Relaxed surfaces of Ca2Pd10H (Cmm2)

Miller indices refer to the conventional cell with roughly a = 5.3 Å, b = 9.5 Å, c = 9.0 Å. A slab's termination, or an adsorbate's site, needn't be the most stable one. Unless it was free, the lattice is the bulk crystal's, which may come from another functional.

A (110) slab (4 Ca, 2 H and 20 Pd atoms), relaxed in RPBE with the first 11 atoms held:
26
Lattice="5.4544 0 0 0 9.1151 0 0 0 22.8588" pbc="T T F"
Pd 0.085 2.191 10.675
Ca 2.812 4.484 10.675
Pd 0.085 6.802 10.675
Ca 2.812 9.087 10.675
Pd 0.026 4.478 12.184
Pd 0.133 9.059 12.245
Pd 1.491 2.222 13.012
Pd 4.218 2.191 13.012
H 1.491 5.062 13.012
Pd 1.491 6.812 13.012
Pd 4.218 6.802 13.012
H 4.422 5.125 7.702
Pd 2.758 4.478 7.846
Pd 2.791 9.048 7.868
Pd 4.16 6.798 8.313
Pd 1.431 2.202 8.357
Pd 4.121 2.193 8.385
Pd 1.468 6.779 8.383
Pd 0.063 4.48 9.01
Pd 0.06 9.044 8.962
Pd 2.836 9.06 13.838
Pd 2.964 4.477 13.877
Ca 0.225 4.423 15.031
Ca 0.109 9.041 15.019
Pd 2.864 2.201 15.408
Pd 2.902 6.795 15.408

A (110) slab (4 Ca, 2 H and 20 Pd atoms), relaxed in RPBE with the first 13 atoms held:
26
Lattice="5.4544 0 0 0 9.1151 0 0 0 22.8588" pbc="T T F"
H 4.422 5.125 6.452
Pd 2.758 4.478 6.596
Pd 2.791 9.048 6.618
Pd 1.431 2.202 7.107
Pd 4.121 2.193 7.135
Pd 1.468 6.779 7.133
Pd 4.16 6.798 7.063
Pd 0.06 9.044 7.712
Pd 0.063 4.48 7.76
Pd 0.085 2.191 9.425
Ca 2.812 4.484 9.425
Pd 0.085 6.802 9.425
Ca 2.812 9.087 9.425
Pd 0.062 4.48 10.835
Pd 0.114 9.058 10.877
H 1.531 5.082 11.635
Pd 1.497 2.218 11.774
Pd 4.215 2.2 11.792
Pd 1.504 6.82 11.781
Pd 4.223 6.802 11.792
Pd 2.95 4.484 12.623
Pd 2.844 9.063 12.605
Ca 0.216 4.458 13.721
Ca 0.117 9.067 13.714
Pd 2.846 2.215 14.169
Pd 2.892 6.793 14.173

A (110) slab (4 Ca, 2 H and 20 Pd atoms), relaxed in RPBE with the first 13 atoms held:
26
Lattice="5.4544 0 0 0 9.1151 0 0 0 22.8588" pbc="T T F"
Pd 2.864 2.201 6.201
Pd 2.902 6.795 6.201
Ca 0.225 4.423 6.577
Ca 0.109 9.041 6.59
Pd 2.964 4.477 7.732
Pd 2.836 9.06 7.771
Pd 1.491 2.222 8.597
Pd 4.218 2.191 8.597
H 1.491 5.062 8.597
Pd 1.491 6.812 8.597
Pd 4.218 6.802 8.597
Pd 0.026 4.478 9.425
Pd 0.133 9.059 9.364
Ca 2.83 9.091 10.846
Pd 0.108 2.191 10.922
Ca 2.773 4.483 10.897
Pd 0.08 6.8 10.931
Pd 0.05 4.48 12.584
Pd 0.061 9.045 12.619
Pd 1.423 2.205 13.247
Pd 4.112 2.193 13.19
Pd 1.461 6.776 13.218
Pd 4.155 6.8 13.285
Pd 2.757 4.478 13.733
Pd 2.784 9.049 13.666
H 4.419 5.132 13.895

A (110) slab with H added as an adsorbate (8 Ca, 5 H and 40 Pd atoms), relaxed in RPBE with the first 26 atoms held:
53
Lattice="5.4544 9.1151 0 -5.4544 9.1151 0 0 0 22.8588" pbc="T T F"
Pd -2.553 6.795 6.201
Pd 2.902 6.795 6.201
Pd -2.591 11.316 6.201
Pd 2.864 11.316 6.201
Ca 0.225 4.423 6.577
Ca -5.345 9.041 6.59
Ca 0.109 9.041 6.59
Ca 0.225 13.538 6.577
Pd -2.491 4.477 7.732
Pd -2.491 13.592 7.732
Pd -2.619 9.06 7.771
Pd 2.836 9.06 7.771
Pd -1.237 2.191 8.597
H 1.491 5.062 8.597
Pd -3.964 6.812 8.597
Pd -1.237 6.802 8.597
Pd 1.491 6.812 8.597
Pd -3.964 11.337 8.597
Pd -1.237 11.306 8.597
Pd 1.491 11.337 8.597
H 1.491 14.177 8.597
Pd -1.237 15.917 8.597
Pd 0.026 4.478 9.425
Pd -5.321 9.059 9.364
Pd 0.133 9.059 9.364
Pd 0.026 13.593 9.425
Ca 2.834 9.111 10.845
Pd 0.1 2.185 10.934
Ca -2.686 4.577 10.89
Pd 0.095 6.799 10.934
Ca -2.614 9.11 10.85
Pd 0.112 11.307 10.923
Ca -2.682 13.606 10.891
Pd 0.087 15.919 10.935
Pd 0.04 4.471 12.547
Pd -5.404 9.035 12.644
Pd 0.061 9.037 12.586
Pd 0.049 13.596 12.556
Pd -3.999 6.779 13.223
Pd -4.005 11.319 13.232
Pd -1.328 11.305 13.201
Pd -1.328 2.233 13.283
Pd -1.303 6.793 13.272
Pd 1.438 6.756 13.258
Pd 1.409 11.329 13.261
Pd -1.317 15.89 13.285
Pd -2.66 9.042 13.68
Pd 2.745 9.036 13.674
Pd -2.697 13.582 13.718
Pd 2.741 13.601 13.725
H -1.05 5.117 13.886
H 4.397 9.698 13.936
H -1.04 14.223 13.894

A (110) slab with H added as an adsorbate (8 Ca, 5 H and 40 Pd atoms), relaxed in RPBE with the first 26 atoms held:
53
Lattice="5.4544 9.1151 0 -5.4544 9.1151 0 0 0 22.8588" pbc="T T F"
H -1.033 5.125 6.452
H -1.033 14.24 6.452
Pd -2.664 9.048 6.618
Pd 2.791 9.048 6.618
Pd -2.696 13.593 6.596
Pd 2.758 13.593 6.596
Pd -3.987 6.779 7.133
Pd -1.294 6.798 7.063
Pd 1.468 6.779 7.133
Pd -4.023 11.317 7.107
Pd -1.333 11.308 7.135
Pd 1.431 11.317 7.107
Pd 4.121 11.308 7.135
Pd -1.294 15.913 7.063
Pd -5.394 9.044 7.712
Pd 0.06 9.044 7.712
Pd 0.063 4.48 7.76
Pd 0.063 13.596 7.76
Pd 0.085 2.191 9.425
Ca -2.643 4.484 9.425
Pd 0.085 6.802 9.425
Ca -2.643 9.087 9.425
Ca 2.812 9.087 9.425
Pd 0.085 11.306 9.425
Ca -2.643 13.599 9.425
Pd 0.085 15.917 9.425
Pd 0.064 4.482 10.841
Pd 0.036 13.596 10.846
Pd -5.352 9.058 10.888
Pd 0.146 9.056 10.885
H 1.528 5.103 11.624
H 1.526 14.204 11.607
Pd -1.241 2.191 11.799
Pd -3.953 6.819 11.775
Pd -1.227 6.82 11.794
Pd 1.507 6.832 11.8
Pd -3.957 11.326 11.776
Pd -1.225 11.288 11.8
Pd 1.51 11.335 11.77
Pd -1.234 15.936 11.804
Pd -2.49 13.58 12.547
Pd -2.488 4.503 12.576
Pd -2.629 9.066 12.595
Pd 2.825 9.09 12.774
Ca 0.218 4.425 13.716
Ca -5.303 9.064 13.725
Ca 0.058 9.072 13.727
Ca 0.24 13.538 13.718
Pd 2.903 6.665 14.216
Pd -2.568 6.793 14.171
Pd -2.599 11.356 14.175
Pd 2.847 11.44 14.196
H 2.859 8.365 14.373

A (110) slab with H added as an adsorbate (8 Ca, 5 H and 40 Pd atoms), relaxed in RPBE with the first 26 atoms held:
53
Lattice="5.4544 9.1151 0 -5.4544 9.1151 0 0 0 22.8588" pbc="T T F"
H -1.033 5.125 6.452
H -1.033 14.24 6.452
Pd -2.664 9.048 6.618
Pd 2.791 9.048 6.618
Pd -2.696 13.593 6.596
Pd 2.758 13.593 6.596
Pd -3.987 6.779 7.133
Pd -1.294 6.798 7.063
Pd 1.468 6.779 7.133
Pd -4.023 11.317 7.107
Pd -1.333 11.308 7.135
Pd 1.431 11.317 7.107
Pd 4.121 11.308 7.135
Pd -1.294 15.913 7.063
Pd -5.394 9.044 7.712
Pd 0.06 9.044 7.712
Pd 0.063 4.48 7.76
Pd 0.063 13.596 7.76
Pd 0.085 2.191 9.425
Ca -2.643 4.484 9.425
Pd 0.085 6.802 9.425
Ca -2.643 9.087 9.425
Ca 2.812 9.087 9.425
Pd 0.085 11.306 9.425
Ca -2.643 13.599 9.425
Pd 0.085 15.917 9.425
Pd 0.061 4.467 10.846
Pd -5.319 9.065 10.884
Pd 0.116 9.052 10.905
Pd 0.056 13.604 10.86
H 1.566 5.085 11.587
Pd -1.258 11.31 11.697
Pd -1.237 2.192 11.809
Pd -3.966 6.804 11.798
Pd -1.246 6.797 11.773
Pd 1.487 6.822 11.773
Pd 1.496 11.331 11.751
H 1.448 14.181 11.79
Pd -1.244 15.931 11.793
Pd -3.98 11.341 11.904
Pd -2.628 9.059 12.538
Pd -2.513 4.475 12.628
Pd 2.808 9.062 12.592
Pd -2.507 13.6 12.578
Ca 0.205 4.661 13.721
Ca -5.367 8.996 13.701
Ca 0.067 9.228 13.808
Ca 0.179 13.262 13.83
Pd -2.517 6.812 14.162
Pd 2.839 6.788 14.163
Pd -2.255 11.319 14.177
Pd 2.826 11.313 14.165
H -0.868 11.325 15.12

A (110) slab with O added as an adsorbate (8 Ca, 4 H, 1 O and 40 Pd atoms), relaxed in RPBE with the first 26 atoms held:
53
Lattice="5.4544 9.1151 0 -5.4544 9.1151 0 0 0 22.8588" pbc="T T F"
H -1.033 5.125 6.452
H -1.033 14.24 6.452
Pd -2.664 9.048 6.618
Pd 2.791 9.048 6.618
Pd -2.696 13.593 6.596
Pd 2.758 13.593 6.596
Pd -3.987 6.779 7.133
Pd -1.294 6.798 7.063
Pd 1.468 6.779 7.133
Pd -4.023 11.317 7.107
Pd -1.333 11.308 7.135
Pd 1.431 11.317 7.107
Pd 4.121 11.308 7.135
Pd -1.294 15.913 7.063
Pd -5.394 9.044 7.712
Pd 0.06 9.044 7.712
Pd 0.063 4.48 7.76
Pd 0.063 13.596 7.76
Pd 0.085 2.191 9.425
Ca -2.643 4.484 9.425
Pd 0.085 6.802 9.425
Ca -2.643 9.087 9.425
Ca 2.812 9.087 9.425
Pd 0.085 11.306 9.425
Ca -2.643 13.599 9.425
Pd 0.085 15.917 9.425
Pd 0.059 13.59 10.829
Pd 0.105 4.49 10.924
Pd -5.369 9.049 10.95
Pd 0.087 9.063 10.865
Pd -3.921 11.302 11.651
Pd 1.495 11.321 11.747
H 1.535 14.182 11.656
Pd -1.248 2.212 11.768
Pd -3.977 6.807 11.779
Pd -1.251 6.785 11.765
Pd 1.487 6.863 11.798
Pd -1.205 11.332 11.838
Pd -1.254 15.895 11.753
H 1.232 5.163 12.119
Pd -2.564 9.04 12.501
Pd -2.589 13.605 12.539
Pd -2.496 4.486 12.614
Pd 2.934 9.065 12.582
Ca 0.163 9.068 13.694
Ca 0.169 13.621 13.712
Ca -5.247 9.344 13.994
Ca 0.17 3.867 14.063
Pd -2.597 6.811 14.138
Pd 2.968 6.793 14.143
Pd -2.722 11.284 14.072
Pd 2.73 11.319 14.14
O 0.887 2.055 15.011

A (110) slab (8 Ca, 4 H and 40 Pd atoms), relaxed in RPBE with the first 26 atoms held:
52
Lattice="5.4544 9.1151 0 -5.4544 9.1151 0 0 0 22.8588" pbc="T T F"
H -1.033 5.125 6.452
H -1.033 14.24 6.452
Pd -2.664 9.048 6.618
Pd 2.791 9.048 6.618
Pd -2.696 13.593 6.596
Pd 2.758 13.593 6.596
Pd -3.987 6.779 7.133
Pd -1.294 6.798 7.063
Pd 1.468 6.779 7.133
Pd -4.023 11.317 7.107
Pd -1.333 11.308 7.135
Pd 1.431 11.317 7.107
Pd 4.121 11.308 7.135
Pd -1.294 15.913 7.063
Pd -5.394 9.044 7.712
Pd 0.06 9.044 7.712
Pd 0.063 4.48 7.76
Pd 0.063 13.596 7.76
Pd 0.085 2.191 9.425
Ca -2.643 4.484 9.425
Pd 0.085 6.802 9.425
Ca -2.643 9.087 9.425
Ca 2.812 9.087 9.425
Pd 0.085 11.306 9.425
Ca -2.643 13.599 9.425
Pd 0.085 15.917 9.425
Pd 0.062 4.484 10.833
Pd 0.059 13.594 10.832
Pd -5.338 9.058 10.878
Pd 0.12 9.057 10.878
H 1.529 5.084 11.636
H 1.539 14.196 11.614
Pd -1.242 2.2 11.786
Pd -3.952 6.815 11.771
Pd -1.232 6.807 11.801
Pd 1.5 6.816 11.789
Pd -3.962 11.337 11.771
Pd -1.244 11.315 11.792
Pd 1.494 11.34 11.781
Pd -1.234 15.92 11.788
Pd -2.499 4.486 12.614
Pd -2.617 9.064 12.588
Pd 2.837 9.065 12.59
Pd -2.5 13.599 12.619
Ca 0.217 4.458 13.717
Ca -5.346 9.079 13.713
Ca 0.109 9.095 13.706
Ca 0.225 13.628 13.717
Pd -2.594 6.798 14.171
Pd 2.913 6.799 14.173
Pd -2.624 11.325 14.167
Pd 2.864 11.33 14.168

A (010) slab (4 Ca, 2 H and 20 Pd atoms), relaxed in RPBE with the first 13 atoms held:
26
Lattice="5.3691 0 0 0 9.1151 0 0 0 22.9569" pbc="T T F"
Pd 0 0.031 6.613
Pd 0 4.591 6.638
Pd 1.325 2.299 7.102
Pd 4.044 2.299 7.102
Pd 1.327 6.878 7.124
Pd 4.042 6.878 7.124
Pd 2.685 0.038 7.734
Pd 2.685 4.592 7.696
Ca 0 0.028 9.449
Pd 2.685 2.303 9.449
H 2.685 4.054 9.449
Ca 0 4.631 9.449
Pd 2.685 6.893 9.449
Pd 2.685 0.059 10.933
Pd 2.685 4.653 11.078
Pd 1.332 6.896 11.837
Pd 4.037 6.896 11.837
Pd 1.338 2.344 11.856
Pd 4.031 2.344 11.856
Pd 0 0.073 12.556
Pd 0 4.653 12.819
Ca 2.685 9.043 13.779
Ca 2.685 4.424 13.915
Pd 0 7.032 14.244
Pd 0 2.226 14.271
H 0 3.927 14.439

A (010) slab (4 Ca, 2 H and 20 Pd atoms), relaxed in RPBE with the first 13 atoms held:
26
Lattice="5.3691 0 0 0 9.1151 0 0 0 22.9569" pbc="T T F"
H 0 3.958 6.051
Pd 0 2.257 6.21
Pd 0 7.001 6.223
Ca 2.685 4.394 6.537
Ca 2.685 9.023 6.632
Pd 0 4.653 7.696
Pd 0 0.071 7.865
Pd 1.342 2.314 8.634
Pd 4.027 2.314 8.634
Pd 1.342 6.924 8.634
Pd 4.027 6.924 8.634
Pd 2.685 4.637 9.325
Pd 2.685 0.056 9.449
Ca 0 4.66 10.925
Ca 0 0.032 10.974
Pd 2.685 2.338 10.998
Pd 2.685 6.878 10.976
H 2.685 4.101 11.155
Pd 2.685 0.046 12.666
Pd 2.685 4.601 12.841
Pd 1.324 2.296 13.338
Pd 4.045 2.296 13.338
Pd 1.324 6.896 13.296
Pd 4.045 6.896 13.296
Pd 0 4.6 13.745
Pd 0 0.037 13.831

A (010) slab with H added as an adsorbate (8 Ca, 5 H and 40 Pd atoms), relaxed in RPBE with the first 26 atoms held:
53
Lattice="5.3691 9.1151 0 -5.3691 9.1151 0 0 0 22.9569" pbc="T T F"
H 0 3.958 6.051
H 0 13.073 6.051
Pd 0 2.257 6.21
Pd 0 7.001 6.223
Pd 0 11.372 6.21
Pd 0 16.116 6.223
Ca -2.685 13.509 6.537
Ca 2.685 13.509 6.537
Ca -2.685 9.023 6.632
Ca 2.685 9.023 6.632
Pd 0 4.653 7.696
Pd 0 13.769 7.696
Pd 0 0.071 7.865
Pd 0 9.187 7.865
Pd -1.342 2.314 8.634
Pd 1.342 2.314 8.634
Pd -4.027 6.924 8.634
Pd -1.342 6.924 8.634
Pd 1.342 6.924 8.634
Pd 4.027 6.924 8.634
Pd -1.342 11.429 8.634
Pd 1.342 11.429 8.634
Pd -2.685 4.637 9.325
Pd 2.685 4.637 9.325
Pd -2.685 9.171 9.449
Pd 2.685 9.171 9.449
Ca -0.001 4.71 10.929
Ca 0.002 13.776 10.924
Ca 0.004 0.028 10.973
Pd -2.685 6.878 10.978
Pd 2.695 6.873 10.976
Ca 0.014 9.164 10.98
Pd -2.693 11.449 11.009
Pd 2.681 11.455 10.993
H -2.698 13.214 11.13
H 2.692 13.216 11.136
Pd 2.703 9.162 12.616
Pd -2.69 9.155 12.671
Pd -2.677 4.605 12.822
Pd 2.685 4.603 12.812
Pd -1.304 2.31 13.322
Pd -4.044 6.878 13.314
Pd -1.314 6.903 13.285
Pd 1.336 6.906 13.296
Pd 4.043 6.887 13.316
Pd -1.28 11.413 13.314
Pd 1.359 2.337 13.437
Pd 1.357 11.405 13.359
Pd 0.007 4.613 13.771
Pd 0.015 13.709 13.751
Pd 0.013 9.15 13.862
Pd 5.345 9.147 13.861
H -3.739 9.784 14.056

A (010) slab with H added as an adsorbate (8 Ca, 5 H and 40 Pd atoms), relaxed in RPBE with the first 26 atoms held:
53
Lattice="5.3691 9.1151 0 -5.3691 9.1151 0 0 0 22.9569" pbc="T T F"
Pd 0 0.031 6.613
Pd 0 4.591 6.638
Pd 0 9.146 6.613
Pd 0 13.706 6.638
Pd -1.325 2.299 7.102
Pd 1.325 2.299 7.102
Pd -4.042 6.878 7.124
Pd -1.327 6.878 7.124
Pd 1.327 6.878 7.124
Pd 4.042 6.878 7.124
Pd -1.325 11.414 7.102
Pd 1.325 11.414 7.102
Pd -2.685 4.592 7.696
Pd 2.685 4.592 7.696
Pd -2.685 9.153 7.734
Pd 2.685 9.153 7.734
Ca 0 0.028 9.449
Ca 0 4.631 9.449
Pd -2.685 6.893 9.449
Pd 2.685 6.893 9.449
Ca 0 9.143 9.449
Pd -2.685 11.418 9.449
Pd 2.685 11.418 9.449
H -2.685 13.169 9.449
H 2.685 13.169 9.449
Ca 0 13.746 9.449
Pd -2.658 9.176 10.934
Pd 2.792 9.176 10.948
Pd 2.56 4.655 11.073
Pd 2.615 13.763 11.078
Pd 4.025 6.843 11.845
Pd -1.352 6.868 11.838
Pd -4.061 6.95 11.809
Pd 1.317 6.973 11.817
Pd -1.336 11.507 11.828
Pd 1.335 2.291 11.861
Pd -1.331 2.389 11.86
Pd 1.344 11.402 11.858
Pd -0.108 9.199 12.558
Pd 0.12 4.681 12.807
Pd 5.242 9.162 12.756
Pd 0.129 13.735 12.769
Ca -2.741 9.08 13.789
Ca 2.549 9.095 13.795
Ca -2.581 4.609 13.915
Ca -2.565 13.591 13.907
Pd -0.026 7.043 14.241
Pd 0.015 2.341 14.309
Pd -0.043 11.355 14.266
Pd 0.02 16.011 14.259
H -0.003 0.586 14.435
H 0.033 13.06 14.414
H 0.046 4.079 14.483

A (010) slab with O added as an adsorbate (8 Ca, 4 H, 1 O and 40 Pd atoms), relaxed in RPBE with the first 26 atoms held:
53
Lattice="5.3691 9.1151 0 -5.3691 9.1151 0 0 0 22.9569" pbc="T T F"
Pd 0 0.031 6.613
Pd 0 4.591 6.638
Pd 0 9.146 6.613
Pd 0 13.706 6.638
Pd -1.325 2.299 7.102
Pd 1.325 2.299 7.102
Pd -4.042 6.878 7.124
Pd -1.327 6.878 7.124
Pd 1.327 6.878 7.124
Pd 4.042 6.878 7.124
Pd -1.325 11.414 7.102
Pd 1.325 11.414 7.102
Pd -2.685 4.592 7.696
Pd 2.685 4.592 7.696
Pd -2.685 9.153 7.734
Pd 2.685 9.153 7.734
Ca 0 0.028 9.449
Ca 0 4.631 9.449
Pd -2.685 6.893 9.449
Pd 2.685 6.893 9.449
Ca 0 9.143 9.449
Pd -2.685 11.418 9.449
Pd 2.685 11.418 9.449
H -2.685 13.169 9.449
H 2.685 13.169 9.449
Ca 0 13.746 9.449
Pd 2.674 9.165 10.923
Pd -2.686 9.182 11.005
Pd -2.68 4.615 11.129
Pd 2.676 4.663 11.072
Pd -1.289 6.896 11.717
Pd -1.329 2.312 11.85
Pd 1.346 2.349 11.832
Pd -4.027 6.892 11.816
Pd 4.05 6.9 11.806
Pd -1.33 11.481 11.825
Pd 1.379 6.902 11.907
Pd 1.345 11.454 11.852
Pd -5.315 9.179 12.541
Pd 0.001 9.198 12.495
Pd -0.025 4.625 12.741
Pd 0.057 13.763 12.803
Ca 2.704 9.126 13.763
Ca -2.676 13.578 13.903
Ca -2.655 8.868 14.062
Pd 0.074 2.22 14.244
Ca -2.657 5.227 14.207
Pd -0.127 7.029 14.156
Pd -0.065 11.335 14.235
Pd -0.117 16.142 14.216
H 0.035 3.913 14.358
H -0.036 13.032 14.407
O -1.974 7.07 15.113

A (010) slab with O added as an adsorbate (8 Ca, 4 H, 1 O and 40 Pd atoms), relaxed in RPBE with the first 26 atoms held:
53
Lattice="5.3691 9.1151 0 -5.3691 9.1151 0 0 0 22.9569" pbc="T T F"
Pd 0 0.031 6.613
Pd 0 4.591 6.638
Pd 0 9.146 6.613
Pd 0 13.706 6.638
Pd -1.325 2.299 7.102
Pd 1.325 2.299 7.102
Pd -4.042 6.878 7.124
Pd -1.327 6.878 7.124
Pd 1.327 6.878 7.124
Pd 4.042 6.878 7.124
Pd -1.325 11.414 7.102
Pd 1.325 11.414 7.102
Pd -2.685 4.592 7.696
Pd 2.685 4.592 7.696
Pd -2.685 9.153 7.734
Pd 2.685 9.153 7.734
Ca 0 0.028 9.449
Ca 0 4.631 9.449
Pd -2.685 6.893 9.449
Pd 2.685 6.893 9.449
Ca 0 9.143 9.449
Pd -2.685 11.418 9.449
Pd 2.685 11.418 9.449
H -2.685 13.169 9.449
H 2.685 13.169 9.449
Ca 0 13.746 9.449
Pd 2.685 9.154 10.928
Pd -2.685 9.187 10.99
Pd -2.685 4.612 11.118
Pd 2.685 4.68 11.072
Pd -4.053 6.896 11.722
Pd -1.316 6.896 11.722
Pd -1.339 2.324 11.847
Pd 1.336 2.357 11.824
Pd 1.339 11.439 11.847
Pd -1.336 11.473 11.824
Pd 1.348 6.905 11.943
Pd 4.021 6.905 11.943
Pd 0.022 0.076 12.514
Pd -0.022 9.191 12.514
Pd -0.036 4.636 12.752
Pd 0.036 13.752 12.752
Ca 2.685 9.137 13.76
Ca -2.685 13.498 13.886
Ca -2.685 8.939 14.043
Pd 0.054 2.229 14.237
Ca -2.685 5.084 14.19
Pd -0.279 7.027 14.198
Pd -0.054 11.344 14.237
Pd 0.279 16.142 14.198
H 0.013 3.928 14.371
H -0.013 13.043 14.371
O -2.685 7.035 15.044

A (010) slab (8 Ca, 4 H and 40 Pd atoms), relaxed in RPBE with the first 26 atoms held:
52
Lattice="5.3691 9.1151 0 -5.3691 9.1151 0 0 0 22.9569" pbc="T T F"
Pd 0 0.031 6.613
Pd 0 4.591 6.638
Pd 0 9.146 6.613
Pd 0 13.706 6.638
Pd -1.325 2.299 7.102
Pd 1.325 2.299 7.102
Pd -4.042 6.878 7.124
Pd -1.327 6.878 7.124
Pd 1.327 6.878 7.124
Pd 4.042 6.878 7.124
Pd -1.325 11.414 7.102
Pd 1.325 11.414 7.102
Pd -2.685 4.592 7.696
Pd 2.685 4.592 7.696
Pd -2.685 9.153 7.734
Pd 2.685 9.153 7.734
Ca 0 0.028 9.449
Ca 0 4.631 9.449
Pd -2.685 6.893 9.449
Pd 2.685 6.893 9.449
Ca 0 9.143 9.449
Pd -2.685 11.418 9.449
Pd 2.685 11.418 9.449
H -2.685 13.169 9.449
H 2.685 13.169 9.449
Ca 0 13.746 9.449
Pd -2.684 9.175 10.934
Pd 2.686 9.175 10.934
Pd -2.687 4.654 11.078
Pd 2.682 4.655 11.078
Pd -4.037 6.901 11.834
Pd -1.332 6.899 11.834
Pd 1.332 6.901 11.838
Pd 4.036 6.898 11.839
Pd -1.338 2.346 11.855
Pd 1.338 2.343 11.852
Pd -1.337 11.46 11.851
Pd 1.339 11.458 11.856
Pd -0.002 0.075 12.555
Pd -0.001 9.19 12.556
Pd 0.003 4.652 12.804
Pd 0.003 13.767 12.804
Ca -2.685 9.05 13.781
Ca 2.683 9.056 13.777
Ca -2.682 13.543 13.911
Ca 2.687 13.578 13.912
Pd -0.01 7.029 14.244
Pd 0.007 16.144 14.244
Pd 0.007 2.231 14.27
Pd -0.008 11.346 14.27
H 0.006 3.93 14.432
H -0.004 13.046 14.432
